Relaxed surfaces of Zn2SnGeP4 (I-4)

Miller indices refer to the conventional cell with roughly a = 5.6 Å, c = 11.2 Å. A slab's termination, or an adsorbate's site, needn't be the most stable one. Unless it was free, the lattice is the bulk crystal's, which may come from another functional.

A (100) slab with H added as an adsorbate (Ge3HP12Sn3Zn6, net moment 1 μB), relaxed in r2SCAN with the first 14 atoms held:
25
Lattice="5.5479 0 0 0 11.0377 0 0 0 22.769" pbc="T T F"
P 0.86 10.392 5.935
P 4.947 1.048 5.989
Sn 2.855 0.149 7.375
Ge 0.367 2.832 7.455
Zn 0.35 8.795 7.58
Zn 2.153 4.693 7.679
P 1.483 6.893 8.545
P 4.183 4.027 8.617
P 4.112 9.509 8.842
P 1.384 1.421 8.975
Zn 2.774 2.828 10.134
Sn 0 5.578 10.134
Ge 2.774 8.111 10.134
Zn 0 10.942 10.134
P 4.172 1.426 11.38
P 1.456 9.503 11.408
P 1.345 4.022 11.638
P 4.071 6.928 11.694
Zn 3.155 4.979 12.647
Zn 5.281 8.706 12.69
Ge 5.443 2.581 12.928
Sn 2.826 11.017 12.95
H 4.234 3.919 13.415
P 0.785 0.759 14.379
P 4.809 10.185 14.407

A (100) slab with H added as an adsorbate (Ge3HP12Sn3Zn6, net moment 1 μB), relaxed in r2SCAN with the first 14 atoms held:
25
Lattice="5.5479 0 0 0 11.0377 0 0 0 22.769" pbc="T T F"
P 0.86 10.392 5.935
P 4.947 1.048 5.989
Sn 2.855 0.149 7.375
Ge 0.367 2.832 7.455
Zn 0.35 8.795 7.58
Zn 2.153 4.693 7.679
P 1.483 6.893 8.545
P 4.183 4.027 8.617
P 4.112 9.509 8.842
P 1.384 1.421 8.975
Zn 2.774 2.828 10.134
Sn 0 5.578 10.134
Ge 2.774 8.111 10.134
Zn 0 10.942 10.134
P 4.176 1.439 11.345
P 1.457 9.502 11.41
P 1.419 4.07 11.648
P 4.043 6.921 11.683
Zn 5.248 8.715 12.666
Ge 5.502 2.572 12.839
Sn 2.853 11.031 12.918
Zn 2.72 5.404 13.052
P 0.804 0.843 14.284
P 4.827 10.246 14.372
H 2.952 5.455 14.563
